Relaxed structures from a DFT study of an adlayer of CO on Si-terminated PtSi(011) (axes b < a < c)

They can include metastable forms and reference structures, such as a clean host or a free molecule. Learned potentials proposed many of the starting structures, and made any amorphous part.

A slab (C16O16Pt48Si48), relaxed in rev-vdW-DF2 with the first 48 atoms held:
128
Lattice="13.2958 0 0 -5.9615 11.8844 0 0 0 25" pbc="T T F"
Si 6.135 1.099 6
Si 12.101 1.52 6
Si 1.321 4.07 6
Si 7.286 4.491 6
Si -3.494 7.041 6
Si 2.472 7.462 6
Si 4.988 10.012 6
Si -2.342 10.433 6
Pt 3.877 0.831 6.859
Pt 8.06 2.352 6.859
Pt -0.938 3.802 6.859
Pt 3.245 5.323 6.859
Pt 7.544 6.773 6.859
Pt -1.569 8.294 6.859
Pt 2.729 9.744 6.859
Pt 6.912 11.265 6.859
Pt 10.164 0.376 7.21
Pt 1.167 1.826 7.21
Pt 5.35 3.347 7.21
Pt 9.648 4.797 7.21
Pt 0.535 6.318 7.21
Pt 4.834 7.768 7.21
Pt -4.279 9.289 7.21
Pt 0.019 10.739 7.21
Si 7.906 0.108 8.069
Si 10.422 2.658 8.069
Si 3.091 3.079 8.069
Si 5.607 5.629 8.069
Si -1.723 6.051 8.069
Si 0.793 8.601 8.069
Si 6.758 9.022 8.069
Si -4.021 11.572 8.069
Si 4.608 0.151 9.099
Si 7.124 2.701 9.099
Si -0.206 3.122 9.099
Si 2.31 5.672 9.099
Si 8.275 6.093 9.099
Si -2.505 8.643 9.099
Si 3.461 9.065 9.099
Si 5.977 11.615 9.099
Pt 0.567 0.984 9.958
Pt 4.866 2.433 9.958
Pt 9.049 3.955 9.958
Pt 0.051 5.405 9.958
Pt 4.234 6.926 9.958
Pt 8.533 8.376 9.958
Pt -0.58 9.897 9.958
Pt 3.719 11.347 9.958
Pt 6.993 0.437 10.297
Pt 11.173 1.993 10.273
Pt 2.155 3.451 10.273
Pt 6.309 4.949 10.289
Pt -2.639 6.365 10.339
Pt 1.544 7.927 10.269
Pt 5.81 9.401 10.267
Pt -3.312 10.899 10.292
Si 2.909 1.291 11.225
Si 8.916 1.68 11.237
Si 4.046 4.686 11.237
Si 6.55 7.247 11.172
Si -0.717 7.629 11.237
Si 1.812 10.167 11.23
Si 7.711 10.629 11.229
Si -1.864 4.233 11.258
Si 8.012 4.141 12.142
Si 9.205 7.56 12.137
Si -0.359 1.31 12.224
Si 5.521 1.595 12.159
Si 0.784 4.707 12.222
Si 3.3 7.256 12.232
Si -1.612 10.106 12.158
Si 4.455 10.629 12.218
Pt 10.691 1.009 12.941
Pt 1.041 6.979 12.95
Pt 1.549 2.574 12.951
Pt 5.604 3.936 12.998
Pt 5.223 8.505 12.954
Pt -4.019 9.881 12.98
Pt 0.449 11.221 12.988
Pt 10.037 5.295 13.146
Pt 7.469 6.253 13.261
Pt 3.817 0.31 13.376
Pt 7.625 2.062 13.382
Pt -1.996 8.016 13.392
Pt -1.104 3.588 13.595
Pt 3.151 5.089 13.609
Pt 2.575 9.517 13.595
Pt 6.817 11.007 13.606
Si 8.761 0.039 14.125
Si 1.513 0.426 14.142
Si 3.685 2.707 14.13
Si 9.841 2.931 14.14
Si 7.373 8.612 14.105
Si 0.21 8.956 14.134
Si -0.862 5.999 14.153
Si 5.234 6.343 14.15
C 8.665 5.67 14.883
C 6.802 2.476 15.147
C -1.419 11.644 15.143
C -2.793 8.445 15.162
C -0.548 3.2 15.435
C 2.573 5.421 15.447
C 3.145 9.095 15.419
C 6.216 11.278 15.447
C 9.069 0.651 15.93
C 1.946 0.996 15.936
C 3.069 2.239 15.931
C 9.693 2.195 15.942
C -0.537 6.638 15.948
C 5.733 6.858 15.942
C 6.837 8.105 15.918
C 0.078 8.2 15.936
O 8.83 5.652 16.036
O 6.532 2.694 16.243
O -1.102 11.484 16.236
O -3.057 8.701 16.25
O -0.196 3.013 16.505
O 2.262 5.668 16.518
O 3.521 8.857 16.472
O 5.866 11.47 16.517
O 8.898 0.095 16.98
O 1.53 0.618 16.995
O 10.022 2.68 16.987
O 3.355 2.752 16.974
O -0.681 6.1 17.009
O 5.385 6.427 17.005
O 7.179 8.591 16.958
O 0.409 8.687 16.979

A slab (C16O16Pt48Si48), relaxed in rev-vdW-DF2 with the first 48 atoms held:
128
Lattice="13.2958 0 0 -5.9615 11.8844 0 0 0 25" pbc="T T F"
Si 6.135 1.099 6
Si 12.101 1.52 6
Si 1.321 4.07 6
Si 7.286 4.491 6
Si -3.494 7.041 6
Si 2.472 7.462 6
Si 4.988 10.012 6
Si -2.342 10.433 6
Pt 3.877 0.831 6.859
Pt 8.06 2.352 6.859
Pt -0.938 3.802 6.859
Pt 3.245 5.323 6.859
Pt 7.544 6.773 6.859
Pt -1.569 8.294 6.859
Pt 2.729 9.744 6.859
Pt 6.912 11.265 6.859
Pt 10.164 0.376 7.21
Pt 1.167 1.826 7.21
Pt 5.35 3.347 7.21
Pt 9.648 4.797 7.21
Pt 0.535 6.318 7.21
Pt 4.834 7.768 7.21
Pt -4.279 9.289 7.21
Pt 0.019 10.739 7.21
Si 7.906 0.108 8.069
Si 10.422 2.658 8.069
Si 3.091 3.079 8.069
Si 5.607 5.629 8.069
Si -1.723 6.051 8.069
Si 0.793 8.601 8.069
Si 6.758 9.022 8.069
Si -4.021 11.572 8.069
Si 4.608 0.151 9.099
Si 7.124 2.701 9.099
Si -0.206 3.122 9.099
Si 2.31 5.672 9.099
Si 8.275 6.093 9.099
Si -2.505 8.643 9.099
Si 3.461 9.065 9.099
Si 5.977 11.615 9.099
Pt 0.567 0.984 9.958
Pt 4.866 2.433 9.958
Pt 9.049 3.955 9.958
Pt 0.051 5.405 9.958
Pt 4.234 6.926 9.958
Pt 8.533 8.376 9.958
Pt -0.58 9.897 9.958
Pt 3.719 11.347 9.958
Pt 6.986 0.438 10.295
Pt 11.173 1.986 10.27
Pt 2.154 3.449 10.27
Pt 6.314 4.956 10.295
Pt -2.643 6.38 10.294
Pt 1.544 7.928 10.27
Pt 5.821 9.392 10.27
Pt -3.314 10.898 10.295
Si 2.903 1.292 11.222
Si 8.908 1.688 11.223
Si -1.858 4.229 11.229
Si 4.04 4.692 11.228
Si 6.57 7.234 11.221
Si -0.721 7.63 11.22
Si 1.809 10.171 11.228
Si 7.707 10.634 11.227
Si -0.38 1.325 12.22
Si 5.511 1.584 12.156
Si 8 4.151 12.156
Si 0.781 4.712 12.221
Si 3.286 7.267 12.221
Si 9.18 7.526 12.156
Si -1.629 10.093 12.156
Si 4.448 10.653 12.22
Pt 10.668 1.045 12.948
Pt 1.539 2.575 12.948
Pt 1.036 6.991 12.949
Pt 5.207 8.516 12.948
Pt 5.588 3.924 12.979
Pt 10.057 5.27 12.978
Pt -4.04 9.866 12.977
Pt 0.429 11.213 12.978
Pt 3.801 0.299 13.372
Pt 7.618 2.048 13.371
Pt 7.468 6.243 13.371
Pt -2.007 7.989 13.372
Pt -1.103 3.595 13.601
Pt 3.132 5.082 13.601
Pt 2.564 9.537 13.601
Pt 6.801 11.024 13.601
Si 8.767 0.05 14.138
Si 1.5 0.431 14.139
Si 3.678 2.699 14.123
Si 9.819 3.012 14.123
Si -0.861 5.991 14.14
Si 5.167 6.371 14.139
Si 7.345 8.642 14.123
Si 0.192 8.959 14.126
C 6.791 2.415 15.139
C 8.167 5.67 15.14
C -2.832 8.355 15.14
C -1.462 11.612 15.141
C -0.568 3.195 15.44
C 2.538 5.381 15.44
C 3.1 9.139 15.44
C 6.205 11.321 15.44
C 9.077 0.695 15.933
C 1.939 0.996 15.933
C 3.07 2.23 15.924
C 9.671 2.259 15.924
C -0.549 6.636 15.935
C 5.606 6.937 15.934
C 0.044 8.203 15.927
C 6.738 8.171 15.925
O 6.494 2.601 16.235
O 8.467 5.485 16.234
O -3.133 8.542 16.234
O -1.163 11.428 16.235
O -0.222 2.993 16.51
O 2.206 5.598 16.512
O 3.444 8.936 16.51
O 5.87 11.536 16.51
O 8.93 0.154 16.993
O 1.526 0.62 16.994
O 3.37 2.733 16.969
O 9.984 2.755 16.969
O -0.692 6.096 16.996
O 5.192 6.563 16.995
O 0.356 8.696 16.973
O 7.041 8.671 16.97

A slab (C16O16Pt48Si48), relaxed in rev-vdW-DF2 with the first 48 atoms held:
128
Lattice="13.2958 0 0 -5.9615 11.8844 0 0 0 25" pbc="T T F"
Si 6.135 1.099 6
Si 12.101 1.52 6
Si 1.321 4.07 6
Si 7.286 4.491 6
Si -3.494 7.041 6
Si 2.472 7.462 6
Si 4.988 10.012 6
Si -2.342 10.433 6
Pt 3.877 0.831 6.859
Pt 8.06 2.352 6.859
Pt -0.938 3.802 6.859
Pt 3.245 5.323 6.859
Pt 7.544 6.773 6.859
Pt -1.569 8.294 6.859
Pt 2.729 9.744 6.859
Pt 6.912 11.265 6.859
Pt 10.164 0.376 7.21
Pt 1.167 1.826 7.21
Pt 5.35 3.347 7.21
Pt 9.648 4.797 7.21
Pt 0.535 6.318 7.21
Pt 4.834 7.768 7.21
Pt -4.279 9.289 7.21
Pt 0.019 10.739 7.21
Si 7.906 0.108 8.069
Si 10.422 2.658 8.069
Si 3.091 3.079 8.069
Si 5.607 5.629 8.069
Si -1.723 6.051 8.069
Si 0.793 8.601 8.069
Si 6.758 9.022 8.069
Si -4.021 11.572 8.069
Si 4.608 0.151 9.099
Si 7.124 2.701 9.099
Si -0.206 3.122 9.099
Si 2.31 5.672 9.099
Si 8.275 6.093 9.099
Si -2.505 8.643 9.099
Si 3.461 9.065 9.099
Si 5.977 11.615 9.099
Pt 0.567 0.984 9.958
Pt 4.866 2.433 9.958
Pt 9.049 3.955 9.958
Pt 0.051 5.405 9.958
Pt 4.234 6.926 9.958
Pt 8.533 8.376 9.958
Pt -0.58 9.897 9.958
Pt 3.719 11.347 9.958
Pt 11.198 1.965 10.241
Pt 2.142 3.424 10.249
Pt 6.97 0.442 10.26
Pt 6.337 4.968 10.31
Pt -2.661 6.398 10.293
Pt 1.521 7.925 10.311
Pt 5.818 9.356 10.297
Pt -3.312 10.903 10.284
Si 8.917 1.694 11.021
Si 2.926 1.286 11.232
Si -1.911 4.23 11.187
Si 4.095 4.632 11.177
Si -0.756 7.654 11.247
Si 1.815 10.188 11.223
Si 7.687 10.648 11.198
Si 6.616 7.199 11.27
Si -0.477 1.327 12.206
Si 7.818 4.293 12.191
Si 0.742 4.675 12.178
Si 3.24 7.233 12.205
Si 9.263 7.562 12.178
Si -1.615 10.163 12.152
Si 4.454 10.573 12.22
Si 5.417 1.831 12.316
Pt 10.511 1.056 12.879
Pt 1.481 2.536 12.919
Pt 7.668 2.037 13.006
Pt 10.02 5.301 12.97
Pt 0.966 6.933 13.017
Pt 5.225 8.36 13.003
Pt -4.031 9.95 12.957
Pt 0.465 11.29 12.982
Pt 3.796 0.325 13.422
Pt 3.149 4.957 13.445
Pt -1.216 3.49 13.539
Pt -1.959 8.103 13.527
Pt 6.677 11.059 13.549
Pt 7.55 6.377 13.604
Pt 2.642 9.555 13.639
Si -1.005 5.891 14.007
Si 0.254 9.091 14.023
Si 8.619 0.11 14.12
Si 1.447 0.365 14.079
Si 9.639 3.053 14.053
Si 5.184 6.11 14.078
Si 7.448 8.788 14.086
Pt 5.556 3.538 14.215
Si 3.402 2.585 14.387
C 2.374 5.399 15.217
C -1.409 11.749 15.204
C -2.684 8.461 15.308
C 5.989 11.387 15.349
C -0.763 3 15.364
C 8.224 5.893 15.361
C 3.234 9.204 15.447
C 1.695 0.798 15.935
C 8.757 0.85 15.883
C 9.376 2.36 15.856
C -0.925 5.982 15.851
C 5.155 6.465 15.901
C 7.388 8.831 15.936
C 0.273 9.014 15.876
C 2.632 2.084 16.088
C 6.1 3.389 16.052
O 2.077 5.615 16.306
O -1.077 11.727 16.306
O -0.508 2.737 16.45
O -2.884 8.646 16.428
O 5.55 11.551 16.394
O 8.556 5.731 16.451
O 3.562 9.042 16.536
O 1.25 0.223 16.904
O 8.441 0.357 16.941
O 9.614 2.917 16.9
O -0.91 6.026 17.003
O 5.173 6.601 17.046
O 0.2 8.952 17.025
O 7.399 8.748 17.086
O 2.789 2.625 17.16
O 6.337 3.161 17.151

A slab (C16O16Pt48Si48), relaxed in rev-vdW-DF2 with the first 48 atoms held:
128
Lattice="13.2958 0 0 -5.9615 11.8844 0 0 0 25" pbc="T T F"
Si 6.135 1.099 6
Si 12.101 1.52 6
Si 1.321 4.07 6
Si 7.286 4.491 6
Si -3.494 7.041 6
Si 2.472 7.462 6
Si 4.988 10.012 6
Si -2.342 10.433 6
Pt 3.877 0.831 6.859
Pt 8.06 2.352 6.859
Pt -0.938 3.802 6.859
Pt 3.245 5.323 6.859
Pt 7.544 6.773 6.859
Pt -1.569 8.294 6.859
Pt 2.729 9.744 6.859
Pt 6.912 11.265 6.859
Pt 10.164 0.376 7.21
Pt 1.167 1.826 7.21
Pt 5.35 3.347 7.21
Pt 9.648 4.797 7.21
Pt 0.535 6.318 7.21
Pt 4.834 7.768 7.21
Pt -4.279 9.289 7.21
Pt 0.019 10.739 7.21
Si 7.906 0.108 8.069
Si 10.422 2.658 8.069
Si 3.091 3.079 8.069
Si 5.607 5.629 8.069
Si -1.723 6.051 8.069
Si 0.793 8.601 8.069
Si 6.758 9.022 8.069
Si -4.021 11.572 8.069
Si 4.608 0.151 9.099
Si 7.124 2.701 9.099
Si -0.206 3.122 9.099
Si 2.31 5.672 9.099
Si 8.275 6.093 9.099
Si -2.505 8.643 9.099
Si 3.461 9.065 9.099
Si 5.977 11.615 9.099
Pt 0.567 0.984 9.958
Pt 4.866 2.433 9.958
Pt 9.049 3.955 9.958
Pt 0.051 5.405 9.958
Pt 4.234 6.926 9.958
Pt 8.533 8.376 9.958
Pt -0.58 9.897 9.958
Pt 3.719 11.347 9.958
Pt 11.212 1.977 10.245
Pt 5.809 9.389 10.23
Pt 6.975 0.443 10.276
Pt 2.162 3.445 10.319
Pt 6.32 4.968 10.277
Pt -2.653 6.376 10.286
Pt 1.544 7.924 10.306
Pt -3.329 10.895 10.364
Si 8.943 1.687 11.029
Si 2.925 1.286 11.232
Si -1.865 4.237 11.221
Si 4.041 4.731 11.227
Si 6.543 7.235 11.221
Si -0.732 7.639 11.19
Si 1.795 10.178 11.237
Si 7.699 10.622 11.234
Si -0.442 1.383 12.219
Si 5.483 1.654 12.205
Si 8.012 4.219 12.155
Si 0.835 4.639 12.234
Si 9.174 7.576 12.16
Si -1.678 10.24 12.167
Si 4.41 10.629 12.226
Si 3.275 7.246 12.272
Pt 10.541 1.091 12.916
Pt 5.673 3.996 12.919
Pt 5.206 8.501 12.903
Pt 7.721 1.973 13.049
Pt 1.61 2.475 13.04
Pt 10.02 5.347 12.998
Pt 0.981 6.949 13
Pt 0.393 11.297 12.971
Pt -4.043 9.915 13.309
Pt -2.005 8.069 13.358
Pt 7.38 6.358 13.462
Pt 6.644 11.026 13.533
Pt 3.763 0.472 13.592
Pt -1.154 3.536 13.578
Pt 2.581 9.568 13.639
Pt 3.151 5.149 13.658
Si -1 5.968 14.026
Si 0.169 9.065 13.978
Si 1.376 0.326 14.136
Si 3.888 2.865 14.135
Si 9.672 3.079 14.072
Si 8.638 0.103 14.164
Si 7.234 8.685 14.184
Si 5.333 5.81 14.694
C -3.059 8.898 14.963
C 8.351 5.989 15.151
C 5.915 11.41 15.309
C 4.412 0.008 15.37
C -0.638 3.079 15.397
C 2.385 5.501 15.395
C 3.023 9.311 15.517
C 0.077 8.971 15.831
C 8.73 0.906 15.92
C 9.418 2.392 15.882
C 5.596 4.289 15.948
C -1.096 6.14 15.869
C 1.434 0.327 15.992
C 4.477 3.161 15.957
C 6.582 8.386 15.979
C 5.466 7.207 16.085
O -3.092 8.989 16.129
O 8.87 6.046 16.176
O 1.921 5.66 16.433
O -1.194 11.656 16.433
O 5.529 11.679 16.354
O -0.33 2.858 16.48
O 6.576 4.165 16.644
O 3.205 9.306 16.647
O 9.732 2.928 16.911
O 8.343 0.461 16.971
O 4.112 2.619 16.973
O -1.219 6.234 17.009
O -0.091 8.938 16.97
O 6.817 9.053 16.959
O 1.419 0.346 17.14
O 4.807 7.141 17.093

A slab (C16O16Pt48Si48), relaxed in rev-vdW-DF2 with the first 48 atoms held:
128
Lattice="13.2958 0 0 -5.9615 11.8844 0 0 0 25" pbc="T T F"
Si 6.135 1.099 6
Si 12.101 1.52 6
Si 1.321 4.07 6
Si 7.286 4.491 6
Si -3.494 7.041 6
Si 2.472 7.462 6
Si 4.988 10.012 6
Si -2.342 10.433 6
Pt 3.877 0.831 6.859
Pt 8.06 2.352 6.859
Pt -0.938 3.802 6.859
Pt 3.245 5.323 6.859
Pt 7.544 6.773 6.859
Pt -1.569 8.294 6.859
Pt 2.729 9.744 6.859
Pt 6.912 11.265 6.859
Pt 10.164 0.376 7.21
Pt 1.167 1.826 7.21
Pt 5.35 3.347 7.21
Pt 9.648 4.797 7.21
Pt 0.535 6.318 7.21
Pt 4.834 7.768 7.21
Pt -4.279 9.289 7.21
Pt 0.019 10.739 7.21
Si 7.906 0.108 8.069
Si 10.422 2.658 8.069
Si 3.091 3.079 8.069
Si 5.607 5.629 8.069
Si -1.723 6.051 8.069
Si 0.793 8.601 8.069
Si 6.758 9.022 8.069
Si -4.021 11.572 8.069
Si 4.608 0.151 9.099
Si 7.124 2.701 9.099
Si -0.206 3.122 9.099
Si 2.31 5.672 9.099
Si 8.275 6.093 9.099
Si -2.505 8.643 9.099
Si 3.461 9.065 9.099
Si 5.977 11.615 9.099
Pt 0.567 0.984 9.958
Pt 4.866 2.433 9.958
Pt 9.049 3.955 9.958
Pt 0.051 5.405 9.958
Pt 4.234 6.926 9.958
Pt 8.533 8.376 9.958
Pt -0.58 9.897 9.958
Pt 3.719 11.347 9.958
Pt 6.964 0.433 10.306
Pt 11.162 1.988 10.259
Pt 2.147 3.404 10.304
Pt -2.663 6.401 10.302
Pt 1.54 7.917 10.309
Pt 5.815 9.398 10.326
Pt -3.308 10.875 10.28
Pt 6.344 4.967 10.36
Si 8.885 1.691 11.145
Si 4.074 4.647 11.143
Si 2.904 1.257 11.202
Si -1.888 4.253 11.186
Si 6.541 7.287 11.197
Si -0.718 7.628 11.203
Si 1.781 10.184 11.194
Si 7.713 10.645 11.298
Si -0.522 1.198 12.217
Si 5.506 1.483 12.173
Si 7.988 4.072 12.173
Si 0.727 4.535 12.191
Si 9.177 7.498 12.231
Si -1.65 10.093 12.195
Si 4.424 10.481 12.176
Si 3.264 7.121 12.266
Pt 10.481 0.925 12.848
Pt 1.44 2.322 12.947
Pt 9.933 5.29 12.911
Pt 0.913 6.808 12.937
Pt -3.959 9.776 12.879
Pt 0.341 11.216 12.948
Pt 5.686 3.727 12.984
Pt 5.213 8.389 13.085
Pt 7.209 6.211 13.234
Pt 3.056 4.88 13.32
Pt 3.605 0.416 13.384
Pt 7.89 1.9 13.379
Pt -1.185 3.486 13.411
Pt -1.769 7.896 13.395
Pt 2.51 9.352 13.361
Pt 6.51 11.024 13.779
Si 9.454 3.456 14.36
Si -0.531 5.579 14.4
Si 5.068 5.707 14.374
Si -0.15 9.385 14.389
Si 3.349 11.373 14.437
Si 4.32 2.469 14.455
Si 7.73 9.129 14.473
Si 0.917 0.63 14.554
C 2.847 3.601 15.036
C 7.732 7.24 14.983
C 4.877 7.557 15.003
C 7.845 0.629 15.09
C 1.485 8.592 15.086
C 11.106 2.838 15.166
C -1.915 6.732 15.163
C -3.351 11.737 15.152
C 5.072 11.129 15.435
O 2.143 3.622 16.019
C 8.487 3.965 16.008
O 7.897 6.729 16.05
O 4.827 8.11 16.05
O 7.243 0.704 16.126
O 1.825 8.044 16.091
C 4.997 1.946 16.187
O 11.455 2.405 16.227
C 5.064 4.883 16.158
C 0.295 5.254 16.174
O -2.456 6.871 16.216
C -0.772 9.949 16.189
O -2.951 11.285 16.194
C 0.468 1.316 16.344
C 8.044 9.627 16.323
O 5.345 11.26 16.577
O 8.369 3.764 17.134
O 4.771 1.795 17.305
O 5.122 5.006 17.302
O 0.11 5.313 17.305
O -0.623 9.748 17.309
O 0.618 1.206 17.474
O 7.963 9.754 17.452

A slab (C17O17Pt48Si48), relaxed in rev-vdW-DF2 with the first 48 atoms held:
130
Lattice="13.2958 0 0 -5.9615 11.8844 0 0 0 25" pbc="T T F"
Si 6.135 1.099 6
Si 12.101 1.52 6
Si 1.321 4.07 6
Si 7.286 4.491 6
Si -3.494 7.041 6
Si 2.472 7.462 6
Si 4.988 10.012 6
Si -2.342 10.433 6
Pt 3.877 0.831 6.859
Pt 8.06 2.352 6.859
Pt -0.938 3.802 6.859
Pt 3.245 5.323 6.859
Pt 7.544 6.773 6.859
Pt -1.569 8.294 6.859
Pt 2.729 9.744 6.859
Pt 6.912 11.265 6.859
Pt 10.164 0.376 7.21
Pt 1.167 1.826 7.21
Pt 5.35 3.347 7.21
Pt 9.648 4.797 7.21
Pt 0.535 6.318 7.21
Pt 4.834 7.768 7.21
Pt -4.279 9.289 7.21
Pt 0.019 10.739 7.21
Si 7.906 0.108 8.069
Si 10.422 2.658 8.069
Si 3.091 3.079 8.069
Si 5.607 5.629 8.069
Si -1.723 6.051 8.069
Si 0.793 8.601 8.069
Si 6.758 9.022 8.069
Si -4.021 11.572 8.069
Si 4.608 0.151 9.099
Si 7.124 2.701 9.099
Si -0.206 3.122 9.099
Si 2.31 5.672 9.099
Si 8.275 6.093 9.099
Si -2.505 8.643 9.099
Si 3.461 9.065 9.099
Si 5.977 11.615 9.099
Pt 0.567 0.984 9.958
Pt 4.866 2.433 9.958
Pt 9.049 3.955 9.958
Pt 0.051 5.405 9.958
Pt 4.234 6.926 9.958
Pt 8.533 8.376 9.958
Pt -0.58 9.897 9.958
Pt 3.719 11.347 9.958
Pt 5.802 9.377 10.232
Pt 6.982 0.439 10.285
Pt 11.176 2.001 10.273
Pt 2.155 3.428 10.299
Pt 6.336 4.952 10.273
Pt -2.641 6.387 10.293
Pt 1.547 7.943 10.27
Pt -3.303 10.897 10.317
Si 2.942 1.28 11.223
Si 8.898 1.702 11.173
Si -1.847 4.248 11.238
Si 4.048 4.713 11.189
Si 6.547 7.225 11.205
Si -0.734 7.652 11.245
Si 1.808 10.172 11.236
Si 7.698 10.626 11.182
Si -0.406 1.378 12.203
Si 5.526 1.584 12.174
Si 8.015 4.17 12.17
Si 0.839 4.664 12.227
Si 9.149 7.541 12.15
Si -1.67 10.163 12.187
Si 4.466 10.597 12.218
Si 3.333 7.258 12.252
Pt 10.628 1.072 12.929
Pt 5.653 3.963 12.894
Pt 1.038 6.99 12.921
Pt 5.27 8.47 12.948
Pt 1.612 2.485 13.01
Pt 10.017 5.306 12.975
Pt -4.056 9.935 13.031
Pt 0.388 11.204 12.959
Pt 7.679 1.992 13.365
Pt -2.063 8.022 13.37
Pt 7.363 6.313 13.456
Pt 6.699 10.997 13.523
Pt 3.786 0.421 13.554
Pt -1.075 3.622 13.601
Pt 3.143 5.134 13.567
Pt 2.58 9.52 13.605
Si 1.411 0.315 14.082
Si 3.864 2.839 14.09
Si 9.836 3.054 14.116
Si -0.872 6.032 14.103
Si 7.395 8.681 14.117
Si 0.164 8.947 14.087
Si 8.836 0 14.159
Si 5.287 5.9 14.67
C 8.277 5.813 15.127
C 6.93 1.94 15.182
C -2.876 8.398 15.164
C 2.477 5.543 15.344
C -1.633 11.707 15.329
C -0.492 3.214 15.424
C 6.093 11.3 15.355
C 2.929 9.177 15.505
C 1.474 0.35 15.936
C 9.193 0.691 15.941
C 9.744 2.286 15.91
C 4.214 3.249 15.946
C -0.601 6.665 15.902
C -0.047 8.238 15.902
C 6.83 8.36 15.942
C 5.28 4.474 16.078
C 5.576 7.3 16.075
O 6.529 1.746 16.24
O 8.703 5.672 16.186
O -3.099 8.611 16.272
O 2.14 5.787 16.413
O -1.393 11.346 16.39
O -0.099 2.983 16.473
O 5.839 11.482 16.457
O 3.075 9.092 16.632
O 3.745 2.728 16.924
O 10.095 2.768 16.95
O 7.221 8.906 16.94
O 9.114 0.163 17.013
O 6.031 4.468 17.017
O -0.762 6.118 16.958
O 0.153 8.771 16.957
O 1.474 0.393 17.084
O 4.971 7.308 17.111

A slab (C17O17Pt48Si48), relaxed in rev-vdW-DF2 with the first 48 atoms held:
130
Lattice="13.2958 0 0 -5.9615 11.8844 0 0 0 25" pbc="T T F"
Si 6.135 1.099 6
Si 12.101 1.52 6
Si 1.321 4.07 6
Si 7.286 4.491 6
Si -3.494 7.041 6
Si 2.472 7.462 6
Si 4.988 10.012 6
Si -2.342 10.433 6
Pt 3.877 0.831 6.859
Pt 8.06 2.352 6.859
Pt -0.938 3.802 6.859
Pt 3.245 5.323 6.859
Pt 7.544 6.773 6.859
Pt -1.569 8.294 6.859
Pt 2.729 9.744 6.859
Pt 6.912 11.265 6.859
Pt 10.164 0.376 7.21
Pt 1.167 1.826 7.21
Pt 5.35 3.347 7.21
Pt 9.648 4.797 7.21
Pt 0.535 6.318 7.21
Pt 4.834 7.768 7.21
Pt -4.279 9.289 7.21
Pt 0.019 10.739 7.21
Si 7.906 0.108 8.069
Si 10.422 2.658 8.069
Si 3.091 3.079 8.069
Si 5.607 5.629 8.069
Si -1.723 6.051 8.069
Si 0.793 8.601 8.069
Si 6.758 9.022 8.069
Si -4.021 11.572 8.069
Si 4.608 0.151 9.099
Si 7.124 2.701 9.099
Si -0.206 3.122 9.099
Si 2.31 5.672 9.099
Si 8.275 6.093 9.099
Si -2.505 8.643 9.099
Si 3.461 9.065 9.099
Si 5.977 11.615 9.099
Pt 0.567 0.984 9.958
Pt 4.866 2.433 9.958
Pt 9.049 3.955 9.958
Pt 0.051 5.405 9.958
Pt 4.234 6.926 9.958
Pt 8.533 8.376 9.958
Pt -0.58 9.897 9.958
Pt 3.719 11.347 9.958
Pt 1.543 7.914 10.242
Pt 5.816 9.387 10.237
Pt 6.983 0.46 10.308
Pt 11.155 1.998 10.303
Pt 2.165 3.429 10.306
Pt 6.34 4.951 10.269
Pt -2.646 6.381 10.279
Pt -3.316 10.9 10.368
Si 8.868 1.741 11.226
Si -1.83 4.252 11.227
Si 4.064 4.698 11.193
Si 6.544 7.227 11.203
Si -0.721 7.64 11.195
Si 1.79 10.163 11.178
Si 7.704 10.642 11.224
Si 2.965 1.278 11.259
Si 9.112 7.578 12.15
Si -0.455 1.393 12.205
Si 5.611 1.608 12.209
Si 8.014 4.236 12.177
Si 0.851 4.66 12.212
Si 3.34 7.207 12.238
Si -1.655 10.211 12.168
Si 4.473 10.604 12.199
Pt 5.676 3.985 12.914
Pt 1.03 6.967 12.903
Pt 5.253 8.481 12.928
Pt 10.527 1.054 12.99
Pt 1.612 2.475 13
Pt 10.046 5.376 12.954
Pt 0.437 11.219 12.998
Pt -2.068 8.054 13.26
Pt -4.04 9.947 13.258
Pt 7.338 6.378 13.491
Pt 2.545 9.379 13.494
Pt 6.689 11.061 13.534
Pt 3.854 0.433 13.586
Pt 7.724 2.108 13.561
Pt -1.016 3.656 13.604
Pt 3.143 5.114 13.583
Si 9.893 3.211 14.048
Si 2.7 11.756 13.997
Si 1.451 0.348 14.124
Si 3.888 2.834 14.106
Si -0.922 6.095 14.083
Si 0.112 8.927 14.061
Si 7.286 8.731 14.167
Si 5.265 5.885 14.721
C -3.08 8.832 14.934
C 8.218 6.003 15.197
C 2.395 5.458 15.334
C 6.036 11.545 15.313
C 7.096 2.095 15.407
C -0.398 3.266 15.409
C 2.853 8.925 15.373
C -1.519 11.8 15.376
C 2.866 11.772 15.833
C 9.914 3.163 15.902
C -0.765 6.739 15.882
C -0.157 8.272 15.883
C 1.532 0.337 15.979
C 4.263 3.215 15.959
C 6.65 8.47 15.966
C 5.258 4.473 16.122
C 5.519 7.307 16.117
O -3.132 8.946 16.094
O 8.671 5.936 16.252
O 11.736 0.019 16.373
O 1.957 5.63 16.381
O -1.205 11.529 16.444
O 6.863 1.953 16.523
O -0.049 3.042 16.479
O 2.905 8.752 16.502
O 3.844 2.628 16.929
O -1.053 6.222 16.93
O 0.016 8.83 16.933
O 6.905 9.157 16.926
O 2.948 11.776 16.983
O 1.507 0.342 17.127
O 9.861 3.105 17.051
O 5.974 4.517 17.092
O 4.938 7.247 17.168
